Relaxed structures: amorphous SiO2/HfO2 with an oxide layer of 50% Ba and 50% Ti

Each slab has the added oxide between SiO2 below and HfO2 above. Learned potentials melted, quenched and relaxed it. DFT then relaxed only its middle, for up to 12 steps.

A slab (Ba4Hf24O108Si24Ti4), relaxed in r2SCAN:
164
Lattice="10.5 0 0 0 10.5 0 0 0 29" pbc="T T F"
O 8.038 7.598 5.127
O 9.515 9.741 5.15
O 1.297 8.131 5.213
O 1.614 5.299 5.33
O 1.598 0.231 5.377
O 8.597 4.931 5.513
O 2.584 2.646 5.627
O 6.602 9.758 5.606
Si 0.568 9.525 5.71
Si 8.099 9.102 5.757
O 4.185 0.449 6.088
O 0.085 3.268 6.125
Si 1.607 3.85 6.135
Si 8.619 6.443 6.091
Si 1.216 6.733 6.053
Si 2.69 1.112 6.21
O 10.165 6.702 6.493
Si 9.147 3.828 6.588
Si 5.559 10.349 6.746
O 7.977 2.748 6.754
O 0.426 9.484 7.337
O 2.138 6.81 7.389
O 8.351 9.051 7.369
O 6.371 1.012 7.493
O 7.773 6.522 7.464
O 2.039 4.202 7.653
O 2.243 1.185 7.779
Si 7.746 1.691 7.95
O 9.152 0.88 7.954
O 5.19 9.317 7.978
O 9.245 4.48 8.097
Si 9.56 9.828 8.124
O 4.419 2.99 8.425
Si 2.451 5.575 8.401
Si 8.066 5.465 8.644
O 4.051 5.562 8.647
O 6.657 4.666 8.724
Si 3.355 1.847 8.919
Si 5.074 4.347 9.138
O 7.506 2.229 9.439
O 4.219 0.609 9.489
Si 5.232 9.832 9.531
O 9.708 9.262 9.652
O 1.56 5.723 9.752
O 8.499 6.109 10.081
O 6.679 9.989 10.127
O 0.868 0.691 10.162
O 2.609 2.443 10.269
O 1.747 8.825 10.45
O 4.411 8.804 10.606
O 4.991 4.262 10.712
Si 0.392 9.742 10.672
Si 7.661 2.304 11.018
Si 1.836 1.41 11.253
Si 1.077 5.701 11.254
Si 3.036 9.197 11.336
O 7.906 3.871 11.359
O 10.311 4.74 11.534
Si 8.73 5.228 11.453
O 8.863 1.367 11.598
Ba 7.998 8.896 11.839
O 2.886 0.232 11.886
O 6.35 1.936 11.905
O 0.55 7.114 11.996
O 10.378 9.845 12.19
O 2.376 5.654 12.303
O 0.985 1.897 12.507
Ba 5.309 5.534 12.563
O 8.205 6.06 12.716
O 2.948 8.262 12.736
Si 1.836 7.085 13.013
Ti 9.749 1.284 13.235
Si 6.62 1.872 13.514
O 6.294 0.255 13.834
O 8.14 2.351 13.839
O 5.676 3.051 14.217
O 9.018 10.4 14.362
O 0.006 2.647 14.579
O 1.511 6.833 14.555
Ba 9.365 4.907 14.798
O 3.263 2.517 14.991
O 4.152 5.037 14.99
Ba 3.604 10.237 14.968
Si 4.545 3.474 15.341
Ti 7.451 10.172 15.295
Ti 1.458 2.67 15.599
O 3.766 7.742 15.64
Ti 2.941 6.265 15.767
O 6.837 8.512 15.774
O 1.395 4.541 16.042
O 1.454 0.917 16.09
O 6.753 1.155 16.073
O 5.109 3.406 16.89
O 7.806 6.126 17.607
O 10.49 2.794 17.676
O 2.562 6.35 17.693
O 5.288 6.344 17.714
O 5.288 9.827 17.71
O 7.856 9.867 17.723
O 2.463 2.791 17.786
O 0.035 6.357 17.772
Hf 6.446 8.086 17.785
O 0.029 9.687 17.822
O 7.587 2.878 17.95
O 2.523 9.703 17.873
Hf 6.585 0.99 18.018
Hf 1.172 0.934 18.087
Hf 1.121 4.539 18.085
Hf 6.439 4.632 18.07
Hf 1.138 8.047 18.268
O 4.931 1.292 19.194
Hf 9.088 2.787 19.288
Hf 3.689 2.854 19.342
Hf 9.03 6.296 19.261
Hf 3.919 6.357 19.288
Hf 3.917 9.841 19.264
Hf 9.092 9.765 19.315
O 4.937 4.476 19.425
O 10.181 1.042 19.512
O 10.141 4.54 19.513
O 4.973 8.093 19.452
O 7.674 8.023 19.577
O 2.404 4.614 19.728
O 10.221 8.016 19.683
O 7.698 0.996 19.773
O 2.451 1.052 19.763
O 7.63 4.663 19.781
O 2.456 7.965 19.781
O 3.573 2.804 21.418
O 8.825 2.803 21.422
O 3.575 6.304 21.415
O 8.827 6.303 21.421
O 3.575 9.804 21.416
O 8.825 9.804 21.42
O 1.045 2.804 21.613
O 6.295 2.802 21.612
O 1.046 6.304 21.612
O 6.299 6.303 21.612
O 1.046 9.804 21.609
O 6.297 9.804 21.613
Hf 2.161 1.055 21.9
Hf 7.413 1.054 21.905
Hf 2.16 4.555 21.899
Hf 7.412 4.552 21.903
Hf 2.162 8.054 21.897
Hf 7.413 8.053 21.902
Hf 4.824 2.801 23.003
Hf 10.075 2.803 23.006
Hf 4.825 6.302 23
Hf 10.076 6.303 23.005
Hf 4.825 9.802 23.002
Hf 10.078 9.802 23.003
O 0.723 1.052 23.426
O 3.53 1.055 23.375
O 5.972 1.053 23.429
O 8.781 1.056 23.38
O 0.722 4.554 23.427
O 3.529 4.558 23.373
O 5.97 4.551 23.425
O 8.78 4.555 23.379
O 0.724 8.054 23.425
O 3.531 8.057 23.372
O 5.972 8.052 23.425
O 8.781 8.056 23.378

A slab (Ba4Hf24O108Si24Ti4), relaxed in r2SCAN:
164
Lattice="10.5 0 0 0 10.5 0 0 0 29" pbc="T T F"
O 3.55 8.438 5.016
O 6.117 7.909 5.077
O 8.722 7.001 5.248
O 0.806 8.001 5.21
O 2.307 5.9 5.457
Si 2.321 7.546 5.638
O 5.354 0.035 5.675
O 6.654 5.325 5.718
Si 4.986 8.916 5.702
Si 7.18 6.887 5.808
O 6.625 2.439 6.079
Si 10.06 7.42 6.114
O 7.717 10.283 6.543
Si 6.469 0.862 6.599
O 0.992 3.598 6.651
Si 6.401 3.985 6.66
Si 1.484 5.181 6.705
O 0.138 6.085 6.875
O 4.889 4.062 7.23
O 9.618 8.591 7.166
O 7.299 7.582 7.293
O 2.421 7.739 7.252
O 4.834 8.659 7.308
Si 8.091 9.01 7.531
O 7.447 4.266 7.86
O 2.571 5.163 7.931
Si 1.266 2.675 7.985
O 0.709 1.144 8.098
Si 3.432 8.661 8.103
O 2.777 10.134 8.095
O 6.251 1.048 8.224
O 2.889 2.609 8.177
Si 3.678 4.028 8.297
O 7.768 9.533 9.04
Si 1.603 0.153 9.081
O 0.773 3.495 9.355
Si 7.464 4.675 9.389
Si 6.585 0.155 9.53
O 8.632 5.766 9.476
O 3.465 7.916 9.535
O 0.655 9.435 9.585
O 4.054 4.08 9.863
O 6.11 5.454 9.886
O 5.341 9.862 10.034
O 1.705 5.877 10.144
O 7.884 3.428 10.308
O 2.246 0.786 10.444
Si 1.109 4.442 10.636
Si 2.707 7.024 10.648
O 9.832 7.446 10.742
O 7.254 0.989 10.766
Si 4.903 4.948 10.935
Si 9.22 6.005 10.955
Si 0.324 8.659 10.966
Ba 6.29 7.941 11.057
Si 8.086 2.232 11.38
O 10.226 4.841 11.4
O 3.997 6.291 11.351
O 9.629 1.681 11.534
O 1.74 8.024 11.535
O 2.061 3.941 11.817
O 9.894 9.56 11.929
Si 2.61 0.651 12.031
O 8.008 6.012 12.022
O 5.6 4.386 12.218
O 3.6 9.926 12.377
Si 10.128 0.535 12.576
O 3.233 1.945 12.748
O 1.206 0.475 12.831
O 7.69 2.81 12.843
Ti 7.431 4.668 13.215
Si 2.304 3.19 13.268
O 5.214 8.2 13.512
O 5.812 0.176 13.676
Si 4.512 9.694 13.699
O 9.238 0.606 13.929
O 0.954 3.027 14.077
O 3.3 4.087 14.2
O 8.69 4.864 14.381
O 6.213 5.678 14.412
O 7.822 8.467 14.458
Hf 7.495 10.427 14.616
Ti 6.345 7.521 14.811
Ba 0.97 5.742 15.029
Ti 4.594 4.963 15.138
O 3.665 9.673 15.061
O 3.697 6.476 15.374
Ba 9.309 2.801 15.67
O 7.247 0.956 16.193
O 5.82 8.301 16.303
O 1.522 7.89 16.492
Hf 3.531 8.21 16.479
O 5.33 4.325 16.617
O 0.54 4.193 16.927
Ba 1.417 1.033 17.581
O 7.904 3.051 18.012
O 4.416 7.107 17.988
O 2.877 9.387 18.038
O 2.76 3.155 18.124
O 7.758 9.436 18.116
Hf 7.019 0.953 18.229
O 7.203 6.206 18.32
O 9.194 0.987 18.393
Hf 6.344 4.279 18.381
O 1.943 6.096 18.542
Hf 1.183 8.012 18.506
Ti 1.21 4.25 18.588
Hf 6.263 8.083 18.61
O 5.439 10.088 18.719
O 5.537 2.352 18.816
O 9.801 7.594 18.925
O 0.497 9.79 19.228
O 0.536 2.587 19.35
O 10.006 4.773 19.437
Hf 9.084 9.708 19.625
Hf 9.125 2.768 19.699
O 4.911 4.72 19.686
Hf 3.788 2.876 19.761
Hf 8.663 6.176 19.792
Hf 3.626 6.28 19.761
Hf 3.827 9.645 19.824
O 2.999 0.993 20.124
O 7.615 4.385 20.248
O 4.998 7.935 20.199
O 2.404 8.025 20.24
O 7.771 0.978 20.263
O 2.478 4.469 20.335
O 7.679 8.033 20.269
O 3.661 2.748 21.912
O 8.91 2.745 21.911
O 3.662 6.236 21.911
O 8.91 6.242 21.91
O 3.664 9.737 21.906
O 8.916 9.739 21.91
O 1.131 2.74 22.102
O 6.381 2.742 22.105
O 1.132 6.239 22.102
O 6.383 6.24 22.107
O 1.136 9.74 22.109
O 6.387 9.738 22.099
Hf 2.248 0.992 22.391
Hf 7.5 0.992 22.387
Hf 2.251 4.491 22.393
Hf 7.5 4.491 22.393
Hf 2.251 7.989 22.389
Hf 7.503 7.989 22.392
Hf 4.913 2.74 23.498
Hf 10.162 2.74 23.496
Hf 4.913 6.238 23.499
Hf 10.164 6.239 23.496
Hf 4.916 9.737 23.491
Hf 10.163 9.739 23.498
O 0.807 0.992 23.92
O 3.616 0.992 23.862
O 6.058 0.987 23.912
O 8.864 0.994 23.863
O 0.811 4.487 23.919
O 3.618 4.497 23.872
O 6.062 4.487 23.923
O 8.868 4.497 23.869
O 0.813 7.987 23.919
O 3.62 7.99 23.861
O 6.063 7.991 23.919
O 8.87 7.992 23.868

A slab (Ba4Hf24O108Si24Ti4), relaxed in r2SCAN:
164
Lattice="10.5 0 0 0 10.5 0 0 0 29" pbc="T T F"
O 10.174 3.996 5.079
O 0.719 6.55 5.146
O 10.313 9.225 5.239
O 7.575 3.194 5.38
O 9.475 1.37 5.47
O 2.319 4.42 5.457
O 6.128 1.006 5.556
O 4.923 3.544 5.731
Si 0.816 5 5.711
Si 9.132 2.937 5.787
Si 0.765 8.012 5.85
O 2.261 8.677 5.91
O 4.152 6.164 5.999
Si 10.264 0.127 6.123
Si 6.217 2.586 6.057
O 5.412 8.695 6.133
Si 3.755 4.588 6.23
O 3.888 0.28 6.31
O 1.303 0.606 6.339
Si 5.433 10.312 6.451
Si 2.505 10.096 6.712
Si 4.936 7.294 6.876
O 0.504 5.069 7.309
O 6.242 6.45 7.323
O 9.269 3.171 7.391
O 0.287 7.834 7.394
O 9.679 10.195 7.586
O 6.409 2.52 7.683
O 8.171 8.088 7.744
O 3.454 4.271 7.793
O 6.099 10.469 7.934
Si 9.619 8.668 8.144
Si 9.75 4.507 8.176
O 4.032 7.667 8.18
O 8.523 5.543 8.302
Si 7.463 6.754 8.316
O 2.544 9.824 8.304
Si 6.594 1.3 8.744
Si 3.105 8.561 9.161
Si 3.578 4.023 9.363
O 7.976 0.976 9.547
O 10.434 4.106 9.595
O 1.796 7.811 9.728
O 9.701 8.515 9.734
O 5.048 4.558 9.823
O 6.84 7.126 9.76
O 3.043 2.637 9.878
O 2.519 5.175 9.898
O 5.533 1.577 9.961
O 7.594 3.788 10.519
Si 1.142 4.666 10.507
O 3.796 9.114 10.553
Si 6.182 4.307 10.938
Si 8.399 1.012 11.148
O 0.504 6.027 11.18
Si 1.448 7.337 11.235
Ba 1.817 1.067 11.271
Si 9.418 8.586 11.319
Si 6.809 7.115 11.364
O 9.651 1.886 11.54
Si 5.515 1.713 11.581
O 8.775 9.985 11.669
O 1.392 3.72 11.789
O 8.338 7.465 11.847
O 6.371 5.659 11.868
O 2.897 7.129 11.965
O 5.665 8.095 11.991
O 0.432 8.421 11.957
Si 4.023 8.363 12.023
O 7.011 1.175 12.055
O 5.515 3.304 12.093
O 4.368 0.987 12.39
Ba 9.133 4.19 12.541
O 3.714 8.974 13.453
Hf 2.261 4.074 13.567
O 1.332 5.547 14.097
O 1.316 2.42 14.17
O 4.098 4.611 14.197
Ba 5.763 10.213 14.216
O 7.283 5.248 14.389
Ti 5.83 4.13 14.514
O 6.444 2.397 14.887
O 9.213 2.644 15.002
Si 0.305 2.439 15.431
Ba 2.988 7.119 15.377
O 8.633 7.777 15.457
O 7.93 0.314 15.848
O 5.675 7.517 16.011
Ti 7.798 2.088 16.088
Hf 7.296 6.334 16.114
O 0.445 1.069 16.284
O 0.645 3.762 16.291
O 5.838 4.568 16.272
Ti 8.688 9.232 16.481
O 5.28 10.098 17.519
O 8.796 5.681 17.57
O 7.422 8.726 17.596
O 6.649 2.397 17.705
O 3.294 8.514 17.706
O 9.101 2.51 17.769
O 4.036 6.011 17.931
O 4.149 2.543 18.011
Hf 10.386 4.426 17.995
Hf 5.307 7.942 18.037
O 9.724 9.685 17.965
O 6.458 6.168 18.083
Hf 5.229 4.385 18.218
Hf 0.099 1.051 18.257
O 1.29 5.655 18.344
Ti 5.426 1.024 18.459
O 1.018 2.876 18.89
O 1.82 0.534 19.072
Hf 2.83 2.389 19.51
Hf 7.933 2.559 19.481
Hf 7.931 6.13 19.501
Hf 2.733 6.254 19.487
Hf 2.738 9.271 19.457
Hf 8.182 9.349 19.51
O 6.905 0.68 19.55
O 6.685 4.2 19.641
O 6.739 7.947 19.747
O 4.179 0.769 19.934
O 9.392 0.875 19.946
O 3.788 4.285 19.895
O 9.28 4.294 19.875
O 1.563 7.854 19.862
O 9.251 7.678 19.953
O 4.198 7.8 19.96
O 2.941 2.528 21.605
O 8.191 2.53 21.61
O 2.932 6.014 21.608
O 8.182 6.014 21.61
O 2.939 9.518 21.607
O 8.191 9.518 21.608
O 0.215 2.52 21.8
O 5.466 2.523 21.803
O 0.208 6.016 21.804
O 5.458 6.022 21.809
O 0.215 9.514 21.797
O 5.461 9.519 21.804
Hf 4.35 0.772 22.092
Hf 9.601 0.767 22.09
Hf 4.345 4.271 22.095
Hf 9.591 4.267 22.096
Hf 4.345 7.769 22.095
Hf 9.597 7.765 22.093
Hf 1.682 2.519 23.188
Hf 6.933 2.522 23.192
Hf 1.677 6.014 23.192
Hf 6.928 6.02 23.196
Hf 1.681 9.515 23.188
Hf 6.931 9.519 23.19
O 0.534 0.765 23.615
O 2.973 0.771 23.556
O 5.784 0.771 23.618
O 8.224 0.772 23.557
O 0.527 4.266 23.622
O 2.969 4.268 23.566
O 5.777 4.271 23.624
O 8.219 4.271 23.571
O 0.53 7.768 23.62
O 2.969 7.767 23.563
O 5.78 7.774 23.625
O 8.221 7.767 23.561

A slab (Ba4Hf24O108Si24Ti4), relaxed in r2SCAN:
164
Lattice="10.5 0 0 0 10.5 0 0 0 29" pbc="T T F"
O 3.506 0.895 5.011
O 6.03 0.002 5.138
O 8.492 1.073 5.239
O 0.724 1.404 5.162
O 3.828 8.836 5.45
Si 4.524 10.298 5.674
Si 2.151 1.126 5.894
Si 9.848 1.529 6.019
O 1.508 7.546 6.012
Si 7.138 0.727 6.084
O 4.62 3.964 6.123
O 7.426 4.479 6.067
O 1.972 4.996 6.22
O 9.909 5.659 6.302
O 9.697 3.078 6.425
Si 2.565 8.672 6.495
O 1.912 10.171 6.616
O 6.497 2.115 6.655
Si 6.124 3.7 6.726
Si 0.924 6.165 6.686
O 2.488 2.455 6.79
Si 3.104 3.962 6.791
Si 8.919 4.444 6.773
O 4.598 0.019 7.312
O 9.974 0.565 7.332
O 7.571 10.186 7.268
O 3.237 8.404 7.969
Si 8.942 10.105 8.15
O 6.092 4.233 8.27
O 3.309 4.565 8.256
O 0.801 6.593 8.255
O 8.658 4.427 8.392
O 9.435 8.549 8.384
Si 4.135 9.627 8.597
Si 0.08 7.725 9.236
Si 7.335 4.182 9.291
O 8.624 0.331 9.544
O 5.16 8.729 9.454
O 4.454 2.504 9.584
O 3.562 0.161 9.674
O 1.171 0.798 9.749
Si 3.484 3.81 9.717
O 1.224 8.707 9.867
O 7.35 2.712 9.998
O 1.9 3.415 9.977
O 9.858 2.617 10.248
Si 8.527 1.689 10.393
O 7.189 5.294 10.41
Si 4.546 1.161 10.509
Si 0.918 2.218 10.45
O 9.779 7.159 10.538
O 5.94 0.264 10.713
Si 1.3 10.041 10.8
O 6.876 7.874 10.908
Si 5.728 9.052 10.944
O 4.007 4.611 11.037
Si 7.014 6.405 11.553
O 10.414 10.166 11.636
O 8.308 1.136 11.919
O 4.101 1.596 11.982
O 1.119 2.093 12.03
O 2.376 10.139 11.971
Si 9.465 7.563 12.137
O 5.059 9.036 12.39
O 5.776 5.992 12.486
O 8.364 6.367 12.496
O 8.537 8.895 12.526
Ba 0.925 4.85 12.563
Si 4.415 5.066 12.609
Si 9.171 10.38 12.579
O 0.332 7.483 12.909
Ti 2.519 1.413 13.123
O 3.197 5.941 13.135
Ba 6.109 0.638 13.533
O 2.568 3.154 13.718
O 4.954 3.99 13.747
Ba 2.655 8.332 13.776
O 9.097 0.324 14.131
O 1.45 0.505 14.44
O 10.461 2.966 14.461
O 3.951 1.256 14.611
Ti 10.43 1.259 15.044
Ti 3.859 2.969 15.088
O 0.581 5.794 15.083
Ba 6.904 5.105 15.557
Hf 0.374 4.065 16.102
O 5.335 3.152 16.249
O 2.257 3.194 16.325
Si 0.421 6.911 16.271
O 9.481 7.643 16.331
O 8.939 3.93 16.421
O 1.762 7.816 16.47
O 10.143 1.521 16.811
O 0.415 5.854 17.537
O 7.092 6.798 17.918
O 3.862 1.543 18.048
O 7.211 1.563 17.958
Hf 8.845 2.772 18.104
O 7.147 4.106 18.122
O 3.874 6.877 18.064
O 3.782 9.286 18.09
O 7.21 9.312 18.074
O 0.366 3.535 18.241
O 3.861 4.137 18.233
Hf 8.847 8.056 18.22
Hf 2.318 2.829 18.336
Hf 5.535 2.78 18.317
Ti 2.273 8.067 18.343
O 0.326 8.889 18.328
Hf 5.516 8.016 18.529
O 1.84 1.199 19.489
O 9.21 1.203 19.486
Hf 0.281 5.23 19.516
O 9.12 6.523 19.509
Hf 3.783 0.182 19.572
Hf 7.31 0.227 19.551
Hf 7.271 5.423 19.588
Hf 3.78 5.509 19.634
O 1.923 6.621 19.561
Hf 0.273 10.408 19.636
O 5.558 1.294 19.844
O 9.001 4.019 19.963
O 5.559 6.611 19.96
O 2.149 9.242 20.044
O 8.938 9.252 20.047
O 2.071 4.082 20.054
O 5.551 4.063 20.078
O 5.517 9.306 20.07
O 0.293 5.19 21.706
O 3.778 5.19 21.706
O 7.283 5.189 21.702
O 0.292 10.441 21.71
O 3.787 10.439 21.714
O 7.291 10.44 21.716
O 0.292 2.663 21.909
O 3.79 2.663 21.907
O 7.294 2.664 21.904
O 0.286 7.915 21.901
O 3.786 7.914 21.907
O 7.287 7.914 21.898
Hf 2.041 3.781 22.195
Hf 5.54 3.78 22.188
Hf 9.044 3.778 22.191
Hf 2.036 9.031 22.195
Hf 5.538 9.031 22.198
Hf 9.038 9.031 22.194
Hf 0.292 1.192 23.298
Hf 3.791 1.194 23.297
Hf 7.293 1.197 23.297
Hf 0.286 6.445 23.291
Hf 3.784 6.442 23.292
Hf 7.285 6.444 23.287
O 2.043 2.343 23.725
O 5.544 2.343 23.717
O 9.041 2.344 23.724
O 2.037 5.151 23.668
O 5.533 5.151 23.657
O 9.037 5.153 23.658
O 2.033 7.594 23.721
O 5.538 7.591 23.72
O 9.034 7.593 23.718
O 2.039 10.4 23.669
O 5.54 10.401 23.671
O 9.045 10.401 23.668

A slab (Ba4Hf24O108Si24Ti4), relaxed in r2SCAN:
164
Lattice="10.5 0 0 0 10.5 0 0 0 29" pbc="T T F"
O 4.682 3.587 5.1
O 3.889 1.062 5.184
O 7.399 4.626 5.212
O 5.248 6.187 5.177
O 4.439 8.883 5.274
O 2.062 2.992 5.537
O 0.279 1.008 5.617
Si 5.783 4.693 5.595
Si 3.622 2.554 5.823
O 9.86 3.636 5.788
O 9.553 6.292 5.946
O 8.658 9.953 5.873
Si 5.192 7.603 5.972
Si 4.602 10.347 5.981
O 6.201 0.14 6.149
Si 0.587 2.57 6.109
Si 8.778 4.847 6.112
O 6.732 8.081 6.249
O 0.325 8.695 6.384
Si 10.162 10.208 6.414
Si 7.301 9.563 6.652
Si 10.303 7.266 7.037
O 5.727 4.439 7.188
O 4.367 7.405 7.342
O 3.867 2.398 7.443
O 4.069 10.345 7.527
O 0.714 2.523 7.724
O 8.222 4.952 7.659
O 1.017 6.368 7.653
O 10.142 0.188 7.968
Si 6.739 4.906 8.345
O 9.318 7.638 8.282
O 7.586 9.566 8.254
Si 4.22 1.172 8.469
Si 10.347 1.604 8.735
O 8.821 2.205 8.783
Si 4.479 6.776 8.816
O 3.171 5.79 8.89
O 6.022 6.234 8.896
O 5.722 1.328 9.122
Si 1.572 5.935 9.11
Si 8.613 8.735 9.232
O 6.903 3.948 9.611
O 1.172 4.469 9.691
O 3.277 0.892 9.783
Si 8.157 3.025 9.996
O 0.784 6.975 10.092
O 9.615 9.703 10.139
O 0.494 1.963 10.151
O 4.293 7.484 10.307
O 7.815 7.932 10.398
Si 6.228 1.149 10.681
Si 0.357 3.528 10.666
O 9.283 3.959 10.697
O 6.655 10.148 10.984
O 7.532 2.022 11.075
Si 3.66 0.708 11.388
O 4.991 1.658 11.6
Si 3.987 6.637 11.738
Si 0.957 7.127 11.716
Si 7.312 8.847 11.681
Si 10.041 9.698 11.724
O 4.783 5.267 11.802
O 2.359 6.329 11.839
O 0.841 8.753 11.961
O 4.011 9.789 11.984
O 0.821 3.333 12.191
O 10.459 0.645 12.318
O 2.535 1.46 12.265
O 8.691 9.246 12.496
Ba 7.318 5.497 12.624
O 6.314 8.039 12.57
Si 1.031 1.775 12.713
O 10.388 6.509 12.743
O 4.015 7.285 13.269
Ti 4.682 8.923 13.601
Ba 3.633 3.874 13.674
O 1.026 1.992 14.293
O 8.694 3.006 14.251
O 5.988 4.047 14.282
Ti 10.178 6.475 14.702
O 3.487 9.806 14.737
O 8.477 6.302 14.832
O 5.864 9.079 14.99
O 6.09 1.267 15.101
Ti 6.989 2.827 15.091
Ti 10.284 3.206 15.076
O 0.526 4.847 15.053
O 0.231 7.688 15.935
Ba 1.172 10.294 15.876
Hf 4.859 0.024 16.096
O 3.466 1.518 16.387
O 10.376 2.436 16.644
O 7.229 3.236 16.81
Ba 7.104 7.64 16.868
O 4.702 9.059 17.656
O 9.231 9.223 17.737
O 5.425 0.921 18.033
O 9.063 6.325 18.009
O 1.885 8.821 18.006
O 1.796 6.311 18.15
O 5.077 6.31 18.075
Hf 0.046 7.713 18.097
O 1.641 0.89 18.23
Hf 3.479 2.041 18.298
O 8.728 1.399 18.475
Hf 6.88 2.331 18.547
Hf 3.492 7.542 18.471
Hf 0.13 2.248 18.625
O 2.048 3.395 18.721
O 4.916 3.384 18.826
O 7.041 9.083 19.41
O 7.268 3.99 19.54
O 10.236 3.959 19.534
Hf 8.772 10.114 19.544
Hf 5.436 5.162 19.649
Hf 5.338 10.037 19.642
Hf 1.59 5.088 19.689
Hf 8.742 5.373 19.706
Hf 1.767 10.017 19.736
O 0.026 8.956 19.84
O 3.585 8.819 20.016
O 3.547 0.94 20.051
O 3.499 6.024 20.124
O 0.091 0.976 20.216
O 6.865 1.022 20.202
O 0.051 6.381 20.185
O 7.006 6.371 20.209
O 1.767 5.077 21.825
O 5.266 5.077 21.824
O 8.761 5.079 21.827
O 1.776 10.327 21.821
O 5.278 10.327 21.825
O 8.772 10.329 21.821
O 1.769 2.356 22.014
O 5.271 2.355 22.021
O 8.769 2.359 22.018
O 1.77 7.606 22.018
O 5.273 7.606 22.021
O 8.771 7.606 22.02
Hf 0.019 1.244 22.3
Hf 3.52 1.242 22.304
Hf 7.02 1.242 22.308
Hf 0.019 6.493 22.307
Hf 3.52 6.493 22.305
Hf 7.02 6.492 22.309
Hf 1.767 3.828 23.408
Hf 5.267 3.83 23.41
Hf 8.767 3.829 23.411
Hf 1.773 9.08 23.406
Hf 5.275 9.08 23.411
Hf 8.774 9.08 23.408
O 0.019 2.681 23.831
O 3.514 2.685 23.83
O 7.018 2.682 23.835
O 0.012 5.124 23.781
O 3.515 5.127 23.782
O 7.01 5.124 23.785
O 0.024 7.934 23.835
O 3.522 7.936 23.83
O 7.024 7.932 23.836
O 0.023 10.375 23.773
O 3.525 10.378 23.782
O 7.026 10.376 23.784

A slab (Ba4Hf24O108Si24Ti4), relaxed in r2SCAN:
164
Lattice="10.5 0 0 0 10.5 0 0 0 29" pbc="T T F"
O 6.951 3.549 5.087
O 6.337 0.711 5.156
O 8.089 6.135 5.412
O 4.456 2.57 5.457
O 9.718 8.455 5.469
Si 6.037 2.273 5.598
O 7.079 8.586 5.639
O 1.895 8.942 5.621
O 0.237 0.528 5.763
Si 8.378 7.651 6.004
O 2.039 2.406 6.094
Si 7.242 4.876 6.059
O 3.613 6.975 6.148
Si 0.393 9.435 6.062
O 4.548 9.423 6.128
Si 6.135 9.835 6.078
O 5.799 5.492 6.452
Si 3.227 8.515 6.476
O 9.952 2.892 6.585
Si 0.662 1.818 6.67
Si 3.451 2.865 6.713
O 3.433 4.455 6.995
Si 4.321 5.8 7.019
O 6.229 2.314 7.196
O 8.01 4.345 7.403
O 8.595 7.397 7.592
O 6.647 10.227 7.575
O 0.296 9.447 7.676
Si 8.977 3.139 7.867
O 2.76 8.645 8.05
O 3.767 2.085 8.13
Si 6.831 1.205 8.196
O 0.946 1.65 8.28
O 8.358 1.677 8.298
O 4.397 6.359 8.515
Si 1.286 8.733 8.737
O 0.512 7.299 8.914
Si 9.341 7.234 9.056
O 9.744 3.518 9.23
O 5.364 4.019 9.152
Si 4.697 2.569 9.378
O 5.921 1.461 9.521
Si 0.832 1.033 9.793
Si 4.596 5.323 9.784
O 1.507 9.966 9.805
O 9.249 5.866 9.868
O 8.692 8.421 9.931
O 3.213 4.814 10.417
Si 9.888 4.499 10.541
O 9.912 0.802 10.6
O 1.631 2.076 10.681
O 3.931 2.472 10.755
O 5.64 5.956 10.81
Ba 4.239 10.125 10.986
O 0.937 4.425 11.086
O 6.708 9.913 11.065
Si 2.416 3.494 11.155
Si 7.866 8.854 11.285
O 8.999 4.186 11.82
Ba 7.275 2.417 12.045
O 7.319 7.513 12.033
Si 9.952 0.236 12.155
Si 5.954 6.691 12.213
O 9.002 9.447 12.291
O 4.66 7.732 12.384
O 0.966 10.272 12.4
O 2.665 3.373 12.804
O 3.224 0.847 13.148
O 9.501 1.317 13.266
O 5.256 2.459 13.264
O 5.996 5.717 13.464
O 2.758 8.948 13.547
Si 3.738 2.369 13.625
O 2.581 6.29 13.619
Si 3.566 7.551 13.606
Si 2.015 10.371 13.613
Ba 0.184 4.759 13.882
O 1.221 0.337 14.929
O 4.317 7.455 15.037
Ti 9.559 1.306 15.246
O 3.519 2.297 15.222
Ti 6.102 5.706 15.347
O 7.264 4.397 15.502
O 7.95 0.813 15.749
O 9.53 3.053 15.677
Hf 2.742 6.092 15.737
O 0.797 6.832 15.661
Ba 5.697 9.725 15.724
O 7.006 7.301 15.804
O 4.519 4.932 16.05
O 1.956 4.35 16.097
O 3.33 9.945 16.696
Ti 1.744 0.281 16.817
O 10.17 0.547 16.867
Hf 3.47 3.284 16.942
O 9.11 5.946 16.985
Hf 8.385 4.021 17.167
Ti 0.257 6.812 17.411
O 2.511 6.823 17.6
O 1.873 1.911 17.704
Hf 7.688 7.358 17.677
O 7.174 2.431 17.913
O 6.801 5.518 17.904
O 5.303 8.136 17.88
O 1.358 9.296 17.918
O 7.413 9.521 17.9
Hf 8.427 0.814 17.959
O 4.55 2.021 18.043
O 9.594 2.836 18.412
O 9.583 8.025 18.384
Hf 3.325 8.571 18.443
O 0.603 5.45 18.476
O 3.954 4.639 18.724
Hf 5.814 2.244 19.445
O 4.24 10.002 19.445
O 9.595 0.42 19.521
Hf 0.659 2.157 19.451
Hf 2.317 5.69 19.455
Hf 5.543 5.734 19.492
Hf 6.006 9.243 19.521
Hf 0.252 9.283 19.618
O 4.007 7.039 19.802
O 6.875 0.575 19.925
O 6.918 7.387 19.883
O 1.599 7.656 19.973
O 1.549 0.386 20.053
O 1.74 3.772 20.055
O 6.523 4.001 20.063
O 0.38 2.184 21.66
O 5.629 2.184 21.667
O 0.38 5.685 21.661
O 5.629 5.684 21.668
O 0.381 9.183 21.662
O 5.63 9.183 21.667
O 2.907 2.179 21.862
O 8.155 2.179 21.863
O 2.908 5.679 21.86
O 8.156 5.68 21.862
O 2.909 9.179 21.859
O 8.158 9.178 21.863
Hf 1.796 0.429 22.146
Hf 1.795 3.929 22.145
Hf 1.795 7.429 22.145
Hf 7.045 0.428 22.151
Hf 7.044 3.929 22.151
Hf 7.044 7.429 22.151
Hf 9.633 2.179 23.246
Hf 9.632 5.679 23.247
Hf 4.38 9.178 23.25
Hf 9.633 9.177 23.249
Hf 4.38 2.178 23.252
Hf 4.379 5.678 23.251
O 0.427 0.433 23.619
O 5.676 0.431 23.623
O 0.427 3.93 23.617
O 5.676 3.931 23.625
O 0.428 7.432 23.619
O 5.676 7.432 23.625
O 3.235 0.429 23.674
O 8.487 0.428 23.674
O 3.235 3.93 23.673
O 8.487 3.929 23.673
O 3.234 7.429 23.672
O 8.487 7.428 23.675
